Relaxed surfaces of FeNbTe2 (P3m1)

Miller indices refer to the conventional cell with roughly a = 4.0 Å, c = 6.9 Å. A slab's termination, or an adsorbate's site, needn't be the most stable one. Unless it was free, the lattice is the bulk crystal's, which may come from another functional.

A (0001) slab (4 Fe, 4 Nb and 8 Te atoms), relaxed in r2SCAN+rVV10 with the first 6 atoms held:
16
Lattice="4.0789 0 0 0 7.0624 0 0 0 25.1615" pbc="T T F"
Te 2.039 3.512 10.956
Te 0 7.043 10.956
Te 2.039 1.112 14.204
Te 0 4.643 14.204
Fe 2.039 3.453 15.169
Fe 0 6.985 15.169
Te 2.039 1.125 7.377
Te 0 4.656 7.377
Fe 2.039 3.467 8.352
Fe 0 6.999 8.352
Nb 0 2.327 9.311
Nb 2.039 5.858 9.311
Nb 0 2.314 16.127
Nb 2.039 5.845 16.127
Te 2.039 3.499 17.771
Te 0 7.031 17.771
